Relaxed point defects in Mg3SeS2 (Cc)

Each is one defect in a periodic cell, named by the atoms that it adds and removes. Nearby atoms may have rearranged, and its site needn't be the most stable one. Unless it was free, the lattice is the bulk crystal's, which may come from another functional.

One Mg vacancy (Mg29S20Se10), relaxed in r2SCAN:
59
Lattice="9.3864 0 -6.6449 0 12.2143 0 8.2331 -18.3214 6.6417" pbc="T T T"
Mg 9.351 1.036 -6.599
S 8.284 11.133 -5.782
S 8.251 2.949 -5.75
Mg 11.748 -7.171 -3.398
Mg 8.321 2.91 -3.379
Mg 11.879 -3.112 -3.341
Mg 8.229 -1.058 -3.333
Mg 11.723 1.123 -3.313
Mg 8.394 7.039 -3.333
Mg 4.804 9.04 -3.313
Mg 4.866 1.08 -3.22
S 7.17 -3.155 -2.566
S 14.035 1.133 -2.572
S 10.662 -5.099 -2.533
Se 10.633 -1.045 -2.457
S 3.637 3.097 -2.452
Se 7.107 5.031 -2.524
Se 14.148 -7.082 -2.441
S 14.176 -2.982 -2.449
S 7.151 0.943 -2.395
S 10.59 3.08 -2.406
S 3.568 7.111 -2.429
Se 3.642 11.167 -2.449
Mg 14.012 -11.207 -0.152
Mg 10.58 -5.112 -0.078
Mg 7.166 -3.004 -0.052
Mg 0.178 9.304 -0.105
Mg 10.666 -9.135 0.049
Mg 7.15 -7.204 0.05
Mg 14.273 -3.011 0.042
Mg 14.185 -7.195 0.097
Mg 3.688 -1.111 0.127
Mg 10.694 -1.069 0.093
Mg 7.07 0.986 0.059
Mg 3.589 3.18 0.059
Mg 3.52 7.024 0.057
Se 16.599 -11.336 0.279
S 13.015 -13.22 0.829
S 9.483 -7.113 0.828
Se 5.98 -5.065 0.83
S 2.435 -3.096 0.843
Se 2.423 1 0.796
S 5.953 3.021 0.824
S 13.007 -9.223 0.867
Se 12.947 -5.076 0.87
S 9.475 -3.075 0.852
S 2.436 5.081 0.877
Se 9.459 -11.231 1.018
S 6.023 -1.054 0.97
Mg 9.746 -3.459 3.215
Mg 12.922 -13.188 3.283
Mg 5.946 -9.141 3.279
Mg 9.463 -7.058 3.282
Mg 5.962 -4.977 3.38
Mg 5.836 -0.89 3.463
Mg 9.442 -11.026 3.59
S 8.268 -8.976 4.112
S 8.294 -5.068 4.183
Se 7.981 -12.703 5.066
